Relaxed structures: Pnnm Pd2B(101) on P41212 SiO2(101)

3 cells of Pd2B(101) on 2 of SiO2(101), with [010] along [010]; the film is strained by −0.2% and −3.5% in the plane and +2.6% along its normal. The learned potential PET-MAD placed the film on the substrate, for up to three pairs of terminations. DFT then relaxed up to 6 Å on each side of the interface, with the rest of the substrate held and the rest of the film rigid, and the same atoms of each slab alone.

The interface (30 B, 80 O, 60 Pd and 40 Si atoms), relaxed in r2SCAN+rVV10:
210
Lattice="4.9536 0 0 0 16.9154 0 0 0 46.08" pbc="T T F"
O 3.907 5.023 6.672
O 3.907 13.48 6.672
O 3.921 7.579 7.825
O 3.921 16.037 7.825
Si 4.208 5.911 7.887
Si 4.208 14.369 7.887
O 0.823 5.942 8.427
O 0.823 14.4 8.427
O 2.117 0.856 8.637
O 4.556 1.629 8.637
O 2.117 9.314 8.637
O 4.556 10.087 8.637
Si 1.109 2.041 8.744
Si 1.109 10.499 8.744
Si 3.637 0.254 8.873
Si 3.637 8.712 8.873
O 1.571 3.469 9.09
O 1.571 11.927 9.09
O 3.326 5.465 9.249
O 3.326 13.923 9.249
Si 1.78 5.123 9.381
Si 1.78 13.581 9.381
O 3.789 8.297 10.415
O 3.789 16.755 10.415
O 1.321 5.317 10.907
O 1.321 13.775 10.907
Si 3.987 0.318 11.953
O 3.653 1.9 11.955
Si 3.987 8.776 11.953
O 3.653 10.358 11.955
O 0.569 0.077 12.385
Si 0.964 4.868 12.395
O 0.569 8.535 12.385
Si 0.964 13.326 12.395
O 4.385 4.381 12.489
O 4.385 12.838 12.489
O 1.908 3.646 12.861
O 1.908 12.104 12.861
Si 3.441 3.158 12.955
O 3.046 7.95 12.965
Si 3.441 11.616 12.955
O 3.046 16.408 12.965
O 1.174 6.131 13.374
Si 1.513 7.708 13.399
O 1.174 14.589 13.374
Si 1.513 16.166 13.399
O 3.779 2.687 14.46
O 3.779 11.144 14.46
O 1.302 8.242 14.905
O 1.302 16.699 14.905
Si 3.989 3.22 15.966
O 3.651 4.797 15.991
Si 3.989 11.678 15.966
O 3.651 13.255 15.991
O 0.569 2.978 16.4
Si 0.964 7.77 16.41
O 0.569 11.436 16.4
Si 0.964 16.227 16.41
O 4.385 7.282 16.504
O 4.385 15.74 16.504
O 1.908 6.547 16.876
O 1.908 15.005 16.876
O 3.046 2.393 16.98
Si 3.441 6.06 16.97
O 3.046 10.851 16.98
Si 3.441 14.517 16.97
O 1.174 0.575 17.39
Si 1.513 2.152 17.414
O 1.174 9.033 17.39
Si 1.513 10.61 17.414
O 3.779 5.588 18.475
O 3.779 14.046 18.475
O 1.302 2.685 18.92
O 1.302 11.143 18.92
Si 3.989 6.121 19.981
O 3.651 7.698 20.006
Si 3.989 14.579 19.981
O 3.651 16.156 20.006
Si 0.964 2.213 20.425
O 0.569 5.88 20.415
Si 0.964 10.671 20.425
O 0.569 14.337 20.415
O 4.385 1.726 20.519
O 4.385 10.183 20.519
O 1.908 0.991 20.892
O 1.908 9.449 20.892
Si 3.441 0.503 20.985
O 3.046 5.295 20.995
Si 3.441 8.961 20.985
O 3.046 13.752 20.995
O 1.167 3.473 21.396
Si 1.515 5.043 21.448
O 1.176 11.927 21.395
Si 1.51 13.5 21.445
O 3.733 0.079 22.491
O 3.855 8.559 22.472
O 1.377 5.46 23.002
O 1.293 13.915 22.989
Si 4.407 8.859 23.949
Si 4.276 0.424 23.958
O 1.008 8.397 23.997
O 0.848 16.789 23.95
O 4.179 1.982 24.334
O 4.185 10.386 24.403
Si 1.291 4.921 24.537
Si 1.226 13.361 24.519
O 4.737 4.467 24.848
O 2.256 12.148 24.769
O 2.293 3.704 24.887
O 3.534 7.867 24.886
O 4.7 12.873 24.923
O 3.333 16.491 24.976
Si 1.949 7.775 25.157
Si 1.752 16.242 25.171
Si 3.799 3.226 25.351
Si 3.705 11.643 25.357
O 1.525 14.673 25.441
O 1.625 6.226 25.46
O 1.224 0.277 26.384
O 1.627 8.754 26.423
B 0.603 0.466 27.555
Pd 4.275 2.626 27.583
B 2.278 9.011 27.583
Pd 3.451 11.083 27.629
Pd 3.319 5.447 27.708
Pd 4.468 13.905 27.73
Pd 4.274 8.328 27.978
Pd 3.56 16.783 28.006
B 2.603 3.57 28.221
B 0.212 12.019 28.225
B 0.077 6.42 28.309
B 2.762 14.875 28.319
Pd 1.739 1.813 28.946
Pd 0.854 4.577 28.931
Pd 1.963 13.036 28.941
Pd 1.842 7.392 29.008
Pd 1.062 10.272 28.967
Pd 1.019 15.847 29.025
Pd 3.336 3.768 30.245
Pd 4.405 1.016 30.322
Pd 4.372 6.585 30.308
Pd 3.377 9.463 30.308
Pd 4.436 12.227 30.251
Pd 3.422 15.035 30.317
B 2.654 1.921 30.933
B 0.161 10.38 30.947
B 0.15 4.741 30.956
B 2.647 7.622 30.965
B 2.669 13.196 30.96
B 0.177 16.088 30.975
Pd 1.926 0.113 31.648
Pd 0.903 8.57 31.649
Pd 0.928 2.951 31.655
Pd 1.879 5.775 31.659
Pd 1.897 11.402 31.657
Pd 0.948 14.235 31.662
Pd 3.405 2.102 32.944
Pd 4.372 4.921 32.944
Pd 3.405 7.74 32.944
Pd 4.372 10.56 32.944
Pd 3.405 13.379 32.944
Pd 4.372 16.198 32.944
B 2.65 0.262 33.637
B 0.174 3.084 33.636
B 2.65 5.901 33.637
B 0.174 8.722 33.636
B 2.65 11.539 33.637
B 0.174 14.361 33.636
Pd 0.928 1.246 34.328
Pd 1.895 4.065 34.33
Pd 0.928 6.885 34.328
Pd 1.895 9.703 34.33
Pd 0.928 12.523 34.328
Pd 1.895 15.342 34.33
Pd 3.398 0.39 35.614
Pd 4.383 3.211 35.614
Pd 3.398 6.028 35.614
Pd 4.383 8.85 35.614
Pd 3.398 11.667 35.614
Pd 4.383 14.488 35.614
B 0.185 1.389 36.31
B 2.639 4.205 36.309
B 0.185 7.027 36.31
B 2.639 9.844 36.309
B 0.185 12.666 36.31
B 2.639 15.482 36.309
Pd 1.937 2.359 36.968
Pd 0.891 5.181 36.968
Pd 1.937 7.997 36.968
Pd 0.891 10.819 36.968
Pd 1.937 13.636 36.968
Pd 0.891 16.457 36.968
Pd 4.359 1.515 38.294
Pd 3.421 4.334 38.295
Pd 4.359 7.154 38.294
Pd 3.421 9.973 38.295
Pd 4.359 12.792 38.294
Pd 3.421 15.611 38.295
B 2.664 2.558 39.033
B 0.162 5.378 39.032
B 2.664 8.197 39.033
B 0.162 11.017 39.032
B 2.664 13.835 39.033
B 0.162 16.655 39.032
Pd 1.947 0.676 39.445
Pd 0.877 3.494 39.444
Pd 1.947 6.314 39.445
Pd 0.877 9.132 39.444
Pd 1.947 11.953 39.445
Pd 0.877 14.771 39.444

The strained slab of Pnnm Pd2B(101) alone (30 B and 60 Pd atoms), relaxed in r2SCAN+rVV10:
90
Lattice="4.9536 0 0 0 16.9154 0 0 0 25.6" pbc="T T F"
Pd 4.424 2.645 6.965
Pd 3.36 5.463 6.964
Pd 4.424 8.283 6.965
Pd 3.36 11.102 6.964
Pd 4.424 13.922 6.964
Pd 3.361 16.74 6.964
B 0.179 0.755 7.394
B 2.65 3.573 7.393
B 0.179 6.393 7.394
B 2.65 9.211 7.393
B 0.179 12.032 7.394
B 2.65 14.85 7.393
Pd 1.892 1.786 8.132
Pd 0.939 4.606 8.132
Pd 1.892 7.424 8.132
Pd 0.939 10.245 8.132
Pd 1.892 13.063 8.132
Pd 0.939 15.883 8.132
Pd 4.417 0.955 9.451
Pd 3.366 3.774 9.451
Pd 4.416 6.593 9.451
Pd 3.366 9.413 9.451
Pd 4.417 12.232 9.451
Pd 3.366 15.051 9.451
B 2.659 1.925 10.128
B 0.17 4.745 10.127
B 2.659 7.564 10.128
B 0.17 10.383 10.127
B 2.659 13.202 10.128
B 0.17 16.022 10.127
Pd 1.902 0.11 10.822
Pd 0.927 2.929 10.822
Pd 1.901 5.748 10.822
Pd 0.927 8.568 10.822
Pd 1.902 11.387 10.822
Pd 0.927 14.206 10.822
Pd 3.408 2.076 12.111
Pd 4.374 4.895 12.111
Pd 3.408 7.714 12.111
Pd 4.374 10.534 12.111
Pd 3.408 13.353 12.111
Pd 4.374 16.172 12.111
B 2.653 0.236 12.804
B 0.176 3.058 12.803
B 2.653 5.875 12.804
B 0.176 8.697 12.803
B 2.653 11.513 12.804
B 0.176 14.335 12.803
Pd 0.931 1.22 13.495
Pd 1.898 4.039 13.497
Pd 0.931 6.859 13.495
Pd 1.898 9.678 13.497
Pd 0.931 12.497 13.495
Pd 1.898 15.316 13.497
Pd 3.401 0.364 14.781
Pd 4.386 3.185 14.781
Pd 3.401 6.002 14.781
Pd 4.386 8.824 14.781
Pd 3.401 11.641 14.781
Pd 4.386 14.462 14.781
B 0.187 1.363 15.477
B 2.642 4.179 15.476
B 0.187 7.001 15.477
B 2.642 9.818 15.476
B 0.187 12.64 15.477
B 2.642 15.456 15.476
Pd 1.94 2.333 16.135
Pd 0.893 5.155 16.135
Pd 1.94 7.971 16.135
Pd 0.893 10.793 16.135
Pd 1.94 13.61 16.135
Pd 0.893 16.432 16.135
Pd 4.361 1.49 17.461
Pd 3.424 4.308 17.462
Pd 4.361 7.128 17.461
Pd 3.424 9.947 17.462
Pd 4.361 12.767 17.461
Pd 3.424 15.585 17.462
B 2.666 2.532 18.201
B 0.164 5.353 18.198
B 2.666 8.171 18.201
B 0.164 10.991 18.198
B 2.666 13.809 18.201
B 0.164 16.63 18.198
Pd 1.949 0.65 18.612
Pd 0.879 3.468 18.611
Pd 1.949 6.288 18.612
Pd 0.879 9.106 18.611
Pd 1.949 11.927 18.612
Pd 0.879 14.745 18.611
